Relaxed structures: P4/nmm SnO(001) on F-43m CuBr(110)

3 cells of SnO(001) on 2 of CuBr(110), with [100] along [1-10]; the film is strained by +4.7% and −1.3% in the plane and −0.2% along its normal. The learned potential PET-MAD placed the film on the substrate, for up to three pairs of terminations. DFT then relaxed up to 6 Å on each side of the interface, with the rest of the substrate held and the rest of the film rigid, and the same atoms of each slab alone.

The interface (24 Br, 24 Cu, 30 O and 30 Sn atoms), relaxed in r2SCAN+rVV10:
108
Lattice="3.9765 0 0 0 11.2472 0 0 0 60.48" pbc="T T F"
Br 0.022 3.847 7.208
Br 0.022 9.471 7.208
Cu 2.013 3.304 8.473
Cu 2.013 8.927 8.473
Cu 0.018 5.019 9.252
Cu 0.018 10.642 9.252
Br 2.004 1.003 9.353
Br 2.004 6.626 9.353
Cu 1.993 2.685 11.033
Cu 1.993 8.309 11.033
Br 0.005 4.041 11.456
Br 0.005 9.665 11.456
Cu 0 0 13.286
Br 1.988 1.406 13.286
Cu 0 5.624 13.286
Br 1.988 7.029 13.286
Cu 1.988 2.812 15.274
Br 0 4.218 15.274
Cu 1.988 8.435 15.274
Br 0 9.841 15.274
Cu 0 0 17.263
Br 1.988 1.406 17.263
Cu 0 5.624 17.263
Br 1.988 7.029 17.263
Cu 1.988 2.812 19.251
Br 0 4.218 19.251
Cu 1.988 8.435 19.251
Br 0 9.841 19.251
Cu 0 0 21.239
Br 1.988 1.406 21.239
Cu 0 5.624 21.239
Br 1.988 7.029 21.239
Cu 1.988 2.812 23.228
Br 0 4.218 23.228
Cu 1.988 8.435 23.228
Br 0 9.841 23.228
Cu 3.961 0.166 25.097
Br 1.977 6.85 25.101
Br 1.972 1.537 25.28
Cu 3.966 5.432 25.38
Cu 1.954 8.479 26.839
Br 3.944 9.841 26.97
Cu 1.961 2.771 27.433
Br 3.949 4.23 27.491
Br 1.954 7.381 28.999
Br 1.952 1.008 29.094
Cu 3.942 5.976 29.235
Cu 3.939 10.807 29.219
Sn 3.938 9.835 31.523
Sn 3.936 2.377 31.639
Sn 3.937 5.936 31.715
O 1.95 9.804 32.545
O 3.936 0.408 32.749
O 1.949 6.034 32.73
O 3.937 7.939 32.651
O 1.947 2.337 32.79
O 3.937 4.217 32.998
Sn 1.948 0.417 33.824
Sn 1.949 7.97 33.776
Sn 1.949 4.165 34.005
Sn 3.937 2.31 36.374
Sn 3.937 6.059 36.374
Sn 3.937 9.808 36.374
O 1.949 2.309 37.461
O 1.949 6.058 37.461
O 1.949 9.807 37.461
O 3.937 0.435 37.553
O 3.937 4.184 37.553
O 3.937 7.934 37.553
Sn 1.948 0.435 38.638
Sn 1.948 4.184 38.638
Sn 1.948 7.933 38.638
Sn 3.937 2.31 41.134
Sn 3.937 6.059 41.134
Sn 3.937 9.808 41.134
O 1.949 2.309 42.22
O 1.949 6.058 42.22
O 1.949 9.807 42.22
O 3.937 0.435 42.313
O 3.937 4.184 42.313
O 3.937 7.934 42.313
Sn 1.948 0.435 43.398
Sn 1.948 4.184 43.398
Sn 1.948 7.933 43.398
Sn 3.937 2.31 45.894
Sn 3.937 6.059 45.894
Sn 3.937 9.808 45.894
O 1.949 2.309 46.98
O 1.949 6.058 46.98
O 1.949 9.807 46.98
O 3.937 0.435 47.073
O 3.937 4.184 47.073
O 3.937 7.934 47.073
Sn 1.948 0.435 48.158
Sn 1.948 4.184 48.158
Sn 1.948 7.933 48.158
Sn 3.931 2.312 50.817
Sn 3.931 6.061 50.817
Sn 3.931 9.81 50.817
O 1.942 2.313 51.898
O 1.942 6.062 51.898
O 1.942 9.811 51.898
O 3.93 0.437 52.002
O 3.93 4.186 52.002
O 3.93 7.935 52.002
Sn 1.943 0.438 53.088
Sn 1.943 4.187 53.088
Sn 1.943 7.936 53.088

The strained slab of P4/nmm SnO(001) alone (30 O and 30 Sn atoms), relaxed in r2SCAN+rVV10:
60
Lattice="3.9765 0 0 0 11.2472 0 0 0 35.84" pbc="T T F"
Sn 3.936 2.334 7.222
Sn 3.936 6.083 7.224
Sn 3.936 9.831 7.224
O 1.948 2.333 8.305
O 1.948 6.082 8.307
O 1.947 9.831 8.307
O 3.936 0.459 8.41
O 3.935 4.209 8.41
O 3.937 7.957 8.412
Sn 1.947 0.459 9.489
Sn 1.947 4.207 9.489
Sn 1.948 7.956 9.49
Sn 3.937 2.332 12.032
Sn 3.937 6.081 12.032
Sn 3.937 9.83 12.032
O 1.949 2.33 13.119
O 1.949 6.079 13.119
O 1.949 9.829 13.119
O 3.937 0.457 13.211
O 3.937 4.206 13.211
O 3.937 7.955 13.211
Sn 1.949 0.457 14.296
Sn 1.949 4.206 14.296
Sn 1.949 7.955 14.296
Sn 3.937 2.332 16.792
Sn 3.937 6.081 16.792
Sn 3.937 9.83 16.792
O 1.949 2.33 17.878
O 1.949 6.079 17.878
O 1.949 9.829 17.878
O 3.937 0.457 17.971
O 3.937 4.206 17.971
O 3.937 7.955 17.971
Sn 1.949 0.457 19.056
Sn 1.949 4.206 19.056
Sn 1.949 7.955 19.056
Sn 3.937 2.332 21.552
Sn 3.937 6.081 21.552
Sn 3.937 9.83 21.552
O 1.949 2.33 22.638
O 1.949 6.079 22.638
O 1.949 9.829 22.638
O 3.937 0.457 22.731
O 3.937 4.206 22.731
O 3.937 7.955 22.731
Sn 1.949 0.457 23.816
Sn 1.949 4.206 23.816
Sn 1.949 7.955 23.816
Sn 3.932 2.333 26.475
Sn 3.932 6.082 26.475
Sn 3.932 9.832 26.475
O 1.942 2.335 27.556
O 1.942 6.084 27.556
O 1.942 9.833 27.556
O 3.931 0.459 27.66
O 3.931 4.208 27.66
O 3.931 7.957 27.66
Sn 1.944 0.46 28.746
Sn 1.944 4.209 28.746
Sn 1.944 7.958 28.746
